Relaxed crystal structures

Mg8Pt2Sn (C2/m), relaxed in r2SCAN:
{"group": "C2/m", "cell": {"a": 15.835, "b": 4.451, "c": 6.821, "beta": 113.65}, "sites": [["Mg", "4i", 0.1065, 0, 0.4662], ["Mg", "4i", 0.1785, 0, 0.9397], ["Mg", "4i", 0.3062, 0, 0.7074], ["Mg", "4i", 0.4728, 0, 0.2554], ["Pt", "4i", 0.3204, 0, 0.3246], ["Sn", "2a", 0, 0, 0]]}

Mg7Pt2Au2 (Imm2), relaxed in r2SCAN:
{"group": "Imm2", "cell": {"a": 4.273, "b": 12.548, "c": 7.457}, "sites": [["Mg", "2a", 0, 0, 0], ["Mg", "4d", 0, 0.1399, 0.3566], ["Mg", "4d", 0, 0.3282, 0.5833], ["Mg", "4d", 0, 0.358, 0.1609], ["Pt", "4d", 0, 0.2082, 0.8835], ["Au", "2a", 0, 0, 0.6379], ["Au", "2b", 0, 0.5, 0.8027]]}

Mg8PdPt2 (Immm), relaxed in r2SCAN:
{"group": "Immm", "cell": {"a": 4.383, "b": 7.3, "c": 12.519}, "sites": [["Mg", "4g", 0, 0.3096, 0], ["Mg", "4i", 0, 0, 0.1451], ["Mg", "8l", 0, 0.2188, 0.3414], ["Pd", "2b", 0, 0.5, 0.5], ["Pt", "4j", 0.5, 0, 0.3081]]}

Mg8PdPt2 (C2/m), relaxed in r2SCAN:
{"group": "C2/m", "cell": {"a": 15.239, "b": 4.464, "c": 6.414, "beta": 110.91}, "sites": [["Mg", "4i", 0.1049, 0, 0.4464], ["Mg", "4i", 0.1668, 0, 0.9381], ["Mg", "4i", 0.3087, 0, 0.7241], ["Mg", "4i", 0.4757, 0, 0.2276], ["Pt", "4i", 0.3167, 0, 0.3156], ["Pd", "2a", 0, 0, 0]]}

Mg3PtAg2 (P-3m1), relaxed in r2SCAN:
{"group": "P-3m1", "cell": {"a": 4.58, "c": 11.261}, "sites": [["Mg", "2c", 0, 0, 0.2424], ["Mg", "2d", "1/3", "2/3", 0.0828], ["Mg", "2d", "1/3", "2/3", 0.5911], ["Pt", "2d", "1/3", "2/3", 0.8354], ["Ag", "1a", 0, 0, 0], ["Ag", "1b", 0, 0, 0.5], ["Ag", "2d", "1/3", "2/3", 0.3335]]}

Mg4Pt2Ag (R-3m), relaxed in r2SCAN:
{"group": "R-3m", "cell": {"a": 4.512, "c": 21.438}, "sites": [["Mg", "6c", 0, 0, 0.1308], ["Mg", "6c", 0, 0, 0.3853], ["Pt", "6c", 0, 0, 0.2553], ["Ag", "3a", 0, 0, 0]]}

Mg4Pt2Ag (I4/mmm), relaxed in r2SCAN:
{"group": "I4/mmm", "cell": {"a": 3.294, "c": 21.832}, "sites": [["Ag", "2a", 0, 0, 0], ["Pt", "4e", 0, 0, 0.1456], ["Mg", "4e", 0, 0, 0.4236], ["Mg", "4e", 0, 0, 0.2927]]}

Mg4Pt2Ag (Immm), no spin, relaxed in r2SCAN:
{"group": "Immm", "cell": {"a": 3.004, "b": 3.697, "c": 21.105}, "sites": [["Ag", "2a", 0, 0, 0], ["Pt", "4i", 0, 0, 0.1477], ["Mg", "4i", 0, 0, 0.4238], ["Mg", "4i", 0, 0, 0.2908]]}
